Relaxed structures: In0.9375Ga0.0625As/AlAs0.5625Sb0.4375 on InAs(001)

Each layer is strained to the substrate's lattice, and an alloy is one quasirandom cell.

A superlattice of the two layers (Al24As39GaIn23Sb9), relaxed in r2SCAN:
96
Lattice="8.6069 0 0 0 8.6069 0 0 0 35.0945" pbc="T T T"
In 8.605 0.016 0.645
In 4.306 0.089 0.709
In 0.029 4.285 0.694
In 4.276 4.224 0.761
As 2.135 0.032 2.218
As 6.473 0.023 2.208
As 6.473 4.282 2.219
As 2.134 4.272 2.282
In 2.152 6.471 3.735
In 6.456 6.458 3.717
In 2.131 2.135 3.826
In 6.478 2.151 3.771
As 4.33 2.147 5.309
As 4.31 6.46 5.252
As 8.601 6.461 5.256
As 8.582 2.147 5.351
In 4.329 4.329 6.811
In 8.583 4.339 6.826
In 4.331 8.582 6.818
In 8.581 8.572 6.833
As 2.156 4.307 8.306
As 2.156 8.603 8.308
As 6.453 4.408 8.399
As 6.453 8.503 8.4
In 6.455 2.15 9.823
In 2.153 2.152 9.825
In 2.154 6.455 9.827
Ga 6.454 6.458 9.825
As 4.408 6.46 11.248
As 4.308 2.147 11.345
As 8.604 2.146 11.344
As 8.504 6.459 11.251
In 4.34 4.332 12.816
In 8.57 4.327 12.821
In 4.326 8.578 12.836
In 8.586 8.581 12.841
As 2.155 4.332 14.292
As 6.451 4.313 14.393
As 2.156 8.578 14.35
As 6.452 8.596 14.396
In 2.168 2.182 15.82
In 6.442 2.151 15.905
In 2.149 6.423 15.886
In 6.456 6.455 15.937
As 0.03 2.172 17.386
As 4.275 2.169 17.437
As 0.02 6.436 17.457
As 4.282 6.434 17.459
Al 0.096 0.029 18.667
Al 4.201 0.001 18.704
Al 0.009 4.274 18.746
Al 4.296 4.3 18.779
As 2.132 0.018 20.083
Sb 6.469 0.013 20.116
As 2.136 4.287 20.076
As 6.474 4.281 20.11
Al 2.14 2.164 21.431
Al 2.068 6.447 21.366
Al 6.565 6.346 21.51
Al 6.461 2.249 21.571
As 0.053 2.17 22.829
As 4.244 2.173 22.828
As 0.068 6.436 22.843
Sb 4.262 6.441 22.883
Al 0.104 0.012 24.156
Al 0.121 4.291 24.178
Al 4.187 0.135 24.267
Al 4.17 4.175 24.293
As 2.109 0.04 25.654
Sb 6.485 0.044 25.651
As 2.106 4.263 25.663
Sb 6.485 4.262 25.657
Al 2.138 6.441 26.941
Al 2.042 2.167 27.057
Al 6.454 6.459 27.14
Al 6.591 2.15 27.26
As 0.076 2.171 28.599
Sb 4.256 2.164 28.587
Sb 0.058 6.444 28.595
Sb 4.234 6.437 28.592
Al 0.129 0.12 30
Al 4.158 0.004 30.113
Al 0.039 4.191 30.071
Al 4.272 4.293 30.178
Sb 6.485 0.023 31.441
As 6.496 4.26 31.434
As 2.102 0.036 31.512
As 2.115 4.271 31.491
Al 6.592 6.338 32.816
Al 2.028 6.444 32.774
Al 2.142 2.168 32.877
Al 6.458 2.248 32.918
As 0.009 2.175 34.198
As 4.289 2.181 34.192
As 0.019 6.428 34.22
Sb 4.297 6.435 34.173
